Relaxed surfaces of Ba3Al5 (P63/mmc)

Miller indices refer to the conventional cell with roughly a = 6.1 Å, c = 14.8 Å. A slab's termination, or an adsorbate's site, needn't be the most stable one. Unless it was free, the lattice is the bulk crystal's, which may come from another functional.

A (0001) slab (20 Al and 12 Ba atoms), relaxed in RPBE:
32
Lattice="6.1139 0 0 0 10.5896 0 0 0 30.7797" pbc="T T F"
Ba 0 0.004 8.587
Ba 0 6.82 9.541
Al 3.057 8.933 9.45
Ba 3.057 2.05 9.669
Al 0 3.408 9.914
Al 3.057 7.06 11.559
Al 1.487 9.676 11.597
Al 4.627 9.676 11.597
Al 1.676 4.572 11.712
Al 4.438 4.572 11.712
Al 0 1.46 11.784
Ba 3.057 1.777 13.477
Ba 0 7.071 13.524
Al 0 3.519 13.635
Al 3.057 8.83 13.686
Ba 0 0.004 15.372
Ba 3.057 5.291 15.407
Al 3.057 1.776 17.145
Al 0 7.054 17.093
Ba 0 3.518 17.302
Ba 3.057 8.813 17.256
Al 3.057 3.834 18.996
Al 1.381 0.722 19.067
Al 4.733 0.722 19.067
Al 1.57 6.208 19.183
Al 4.544 6.208 19.183
Al 0 8.824 19.22
Al 3.057 1.887 20.866
Ba 0 3.245 21.111
Ba 3.057 9.064 21.238
Al 0 6.951 21.329
Ba 3.057 5.291 22.192

A (0001) slab with O added as an adsorbate (20 Al, 12 Ba and 1 O atoms), relaxed in RPBE with the first 27 atoms held:
33
Lattice="6.1139 0 0 0 10.5896 0 0 0 30.7797" pbc="T T F"
Ba 0 0.004 7.337
Al 3.057 8.933 8.2
Ba 0 6.82 8.291
Ba 3.057 2.05 8.419
Al 0 3.408 8.664
Al 3.057 7.06 10.309
Al 1.487 9.676 10.347
Al 4.627 9.676 10.347
Al 0 1.46 10.534
Al 1.676 4.572 10.462
Al 4.438 4.572 10.462
Ba 3.057 1.777 12.227
Ba 0 7.071 12.274
Al 0 3.519 12.385
Al 3.057 8.83 12.436
Ba 0 0.004 14.122
Ba 3.057 5.291 14.157
Al 0 7.054 15.843
Al 3.057 1.776 15.895
Ba 3.057 8.813 16.006
Ba 0 3.518 16.052
Al 3.057 3.834 17.746
Al 1.381 0.722 17.817
Al 4.733 0.722 17.817
Al 1.57 6.208 17.933
Al 4.544 6.208 17.933
Al 0 8.824 17.97
Al 2.996 1.922 19.616
Ba 3.062 8.985 19.916
Ba 0.058 3.186 19.978
Al 0.005 6.928 20.06
O 2.506 2.817 21.084
Ba 3.014 5.218 21.058

A (0001) slab with O added as an adsorbate (20 Al, 12 Ba and 1 O atoms), relaxed in RPBE with the first 27 atoms held:
33
Lattice="6.1139 0 0 0 10.5896 0 0 0 30.7797" pbc="T T F"
Ba 0 0.004 7.337
Al 3.057 8.933 8.2
Ba 0 6.82 8.291
Ba 3.057 2.05 8.419
Al 0 3.408 8.664
Al 3.057 7.06 10.309
Al 1.487 9.676 10.347
Al 4.627 9.676 10.347
Al 0 1.46 10.534
Al 1.676 4.572 10.462
Al 4.438 4.572 10.462
Ba 3.057 1.777 12.227
Ba 0 7.071 12.274
Al 0 3.519 12.385
Al 3.057 8.83 12.436
Ba 0 0.004 14.122
Ba 3.057 5.291 14.157
Al 0 7.054 15.843
Al 3.057 1.776 15.895
Ba 3.057 8.813 16.006
Ba 0 3.518 16.052
Al 3.057 3.834 17.746
Al 1.381 0.722 17.817
Al 4.733 0.722 17.817
Al 1.57 6.208 17.933
Al 4.544 6.208 17.933
Al 0 8.824 17.97
Al 3.057 1.918 19.598
Ba 3.057 8.982 19.915
Ba 0 3.18 19.974
Al 0 6.92 20.062
O 3.057 2.811 21.131
Ba 3.057 5.226 21.087

A (0001) slab with O added as an adsorbate (20 Al, 12 Ba and 1 O atoms), relaxed in RPBE with the first 27 atoms held:
33
Lattice="6.1139 0 0 0 10.5896 0 0 0 30.7797" pbc="T T F"
Ba 0 0.004 7.337
Al 3.057 8.933 8.2
Ba 0 6.82 8.291
Ba 3.057 2.05 8.419
Al 0 3.408 8.664
Al 3.057 7.06 10.309
Al 1.487 9.676 10.347
Al 4.627 9.676 10.347
Al 0 1.46 10.534
Al 1.676 4.572 10.462
Al 4.438 4.572 10.462
Ba 3.057 1.777 12.227
Ba 0 7.071 12.274
Al 0 3.519 12.385
Al 3.057 8.83 12.436
Ba 0 0.004 14.122
Ba 3.057 5.291 14.157
Al 0 7.054 15.843
Al 3.057 1.776 15.895
Ba 3.057 8.813 16.006
Ba 0 3.518 16.052
Al 3.057 3.834 17.746
Al 1.381 0.722 17.817
Al 4.733 0.722 17.817
Al 1.57 6.208 17.933
Al 4.544 6.208 17.933
Al 0 8.824 17.97
Al 3.057 1.886 19.596
Ba 3.057 9.072 19.907
Ba 0 3.162 20.091
Al 0 6.685 20.052
Ba 3.057 5.258 21.043
O 0 5.426 21.314

A (0001) slab with CO added as an adsorbate (20 Al, 12 Ba, 1 C and 1 O atoms), relaxed in RPBE with the first 27 atoms held:
34
Lattice="6.1139 0 0 0 10.5896 0 0 0 30.7797" pbc="T T F"
Ba 0 0.004 7.337
Al 3.057 8.933 8.2
Ba 0 6.82 8.291
Ba 3.057 2.05 8.419
Al 0 3.408 8.664
Al 3.057 7.06 10.309
Al 1.487 9.676 10.347
Al 4.627 9.676 10.347
Al 0 1.46 10.534
Al 1.676 4.572 10.462
Al 4.438 4.572 10.462
Ba 3.057 1.777 12.227
Ba 0 7.071 12.274
Al 0 3.519 12.385
Al 3.057 8.83 12.436
Ba 0 0.004 14.122
Ba 3.057 5.291 14.157
Al 0 7.054 15.843
Al 3.057 1.776 15.895
Ba 3.057 8.813 16.006
Ba 0 3.518 16.052
Al 3.057 3.834 17.746
Al 1.381 0.722 17.817
Al 4.733 0.722 17.817
Al 1.57 6.208 17.933
Al 4.544 6.208 17.933
Al 0 8.824 17.97
Al 3.068 1.882 19.586
Ba 0.018 3.225 20.003
Ba 3.044 9.11 20.024
Al 6.095 7.007 20.13
Ba 3.042 5.275 21.084
C 0.151 5.704 21.503
O 0.506 4.875 22.385

A (0001) slab with CO added as an adsorbate (20 Al, 12 Ba, 1 C and 1 O atoms), relaxed in RPBE with the first 27 atoms held:
34
Lattice="6.1139 0 0 0 10.5896 0 0 0 30.7797" pbc="T T F"
Ba 0 0.004 7.337
Al 3.057 8.933 8.2
Ba 0 6.82 8.291
Ba 3.057 2.05 8.419
Al 0 3.408 8.664
Al 3.057 7.06 10.309
Al 1.487 9.676 10.347
Al 4.627 9.676 10.347
Al 0 1.46 10.534
Al 1.676 4.572 10.462
Al 4.438 4.572 10.462
Ba 3.057 1.777 12.227
Ba 0 7.071 12.274
Al 0 3.519 12.385
Al 3.057 8.83 12.436
Ba 0 0.004 14.122
Ba 3.057 5.291 14.157
Al 0 7.054 15.843
Al 3.057 1.776 15.895
Ba 3.057 8.813 16.006
Ba 0 3.518 16.052
Al 3.057 3.834 17.746
Al 1.381 0.722 17.817
Al 4.733 0.722 17.817
Al 1.57 6.208 17.933
Al 4.544 6.208 17.933
Al 0 8.824 17.97
Al 3.057 1.884 19.586
Ba 0 3.218 20.005
Ba 3.057 9.112 20.034
Al 0 7.007 20.13
Ba 3.057 5.271 21.069
C 0 5.703 21.506
O 0 4.828 22.407

A (0001) slab with CO added as an adsorbate (20 Al, 12 Ba, 1 C and 1 O atoms), relaxed in RPBE with the first 27 atoms held:
34
Lattice="6.1139 0 0 0 10.5896 0 0 0 30.7797" pbc="T T F"
Ba 0 0.004 7.337
Al 3.057 8.933 8.2
Ba 0 6.82 8.291
Ba 3.057 2.05 8.419
Al 0 3.408 8.664
Al 3.057 7.06 10.309
Al 1.487 9.676 10.347
Al 4.627 9.676 10.347
Al 0 1.46 10.534
Al 1.676 4.572 10.462
Al 4.438 4.572 10.462
Ba 3.057 1.777 12.227
Ba 0 7.071 12.274
Al 0 3.519 12.385
Al 3.057 8.83 12.436
Ba 0 0.004 14.122
Ba 3.057 5.291 14.157
Al 0 7.054 15.843
Al 3.057 1.776 15.895
Ba 3.057 8.813 16.006
Ba 0 3.518 16.052
Al 3.057 3.834 17.746
Al 1.381 0.722 17.817
Al 4.733 0.722 17.817
Al 1.57 6.208 17.933
Al 4.544 6.208 17.933
Al 0 8.824 17.97
Al 3.057 1.86 19.609
Ba 0 3.209 20.02
Ba 3.057 9.044 19.991
Al 0 6.969 20.063
Ba 3.057 5.314 20.995
C 3.057 2.42 21.44
O 3.057 2.977 22.544

A (0001) slab with N added as an adsorbate (20 Al, 12 Ba and 1 N atoms), relaxed in RPBE with the first 27 atoms held:
33
Lattice="6.1139 0 0 0 10.5896 0 0 0 30.7797" pbc="T T F"
Ba 0 0.004 7.337
Al 3.057 8.933 8.2
Ba 0 6.82 8.291
Ba 3.057 2.05 8.419
Al 0 3.408 8.664
Al 3.057 7.06 10.309
Al 1.487 9.676 10.347
Al 4.627 9.676 10.347
Al 0 1.46 10.534
Al 1.676 4.572 10.462
Al 4.438 4.572 10.462
Ba 3.057 1.777 12.227
Ba 0 7.071 12.274
Al 0 3.519 12.385
Al 3.057 8.83 12.436
Ba 0 0.004 14.122
Ba 3.057 5.291 14.157
Al 0 7.054 15.843
Al 3.057 1.776 15.895
Ba 3.057 8.813 16.006
Ba 0 3.518 16.052
Al 3.057 3.834 17.746
Al 1.381 0.722 17.817
Al 4.733 0.722 17.817
Al 1.57 6.208 17.933
Al 4.544 6.208 17.933
Al 0 8.824 17.97
Al 3.057 1.715 19.626
Ba 0 3.37 19.696
N 3.056 3.542 19.736
Ba 3.057 9.008 19.919
Al 0 6.983 20.066
Ba 3.057 5.465 21.17

A (0001) slab with N added as an adsorbate (20 Al, 12 Ba and 1 N atoms), relaxed in RPBE with the first 27 atoms held:
33
Lattice="6.1139 0 0 0 10.5896 0 0 0 30.7797" pbc="T T F"
Ba 0 0.004 7.337
Al 3.057 8.933 8.2
Ba 0 6.82 8.291
Ba 3.057 2.05 8.419
Al 0 3.408 8.664
Al 3.057 7.06 10.309
Al 1.487 9.676 10.347
Al 4.627 9.676 10.347
Al 0 1.46 10.534
Al 1.676 4.572 10.462
Al 4.438 4.572 10.462
Ba 3.057 1.777 12.227
Ba 0 7.071 12.274
Al 0 3.519 12.385
Al 3.057 8.83 12.436
Ba 0 0.004 14.122
Ba 3.057 5.291 14.157
Al 0 7.054 15.843
Al 3.057 1.776 15.895
Ba 3.057 8.813 16.006
Ba 0 3.518 16.052
Al 3.057 3.834 17.746
Al 1.381 0.722 17.817
Al 4.733 0.722 17.817
Al 1.57 6.208 17.933
Al 4.544 6.208 17.933
Al 0 8.824 17.97
N 1.715 0.95 19.694
Al 3.25 1.979 19.734
Ba 0.179 2.972 20.061
Al 0.021 6.94 20.063
Ba 2.82 9.263 20.107
Ba 3.148 5.381 20.915

A (0001) slab (10 Al and 6 Ba atoms), relaxed in r2SCAN with the first 8 atoms held:
16
Lattice="6.041 0 0 -3.0205 5.2316 0 0 0 28.933" pbc="T T F"
Al 0 1.633 11.614
Al -1.606 4.415 11.614
Al 1.606 4.415 11.614
Ba 3.02 1.744 13.455
Al 0 3.488 13.605
Ba 0 0 15.328
Al 3.02 1.744 17.05
Ba 0 3.488 17.2
Ba 0 0 8.519
Al 0 3.488 9.559
Ba 3.02 1.744 9.738
Al 1.351 0.78 18.936
Al 4.69 0.78 18.936
Al 3.02 3.672 18.936
Al 3.02 1.744 20.722
Ba 0 3.488 21.058
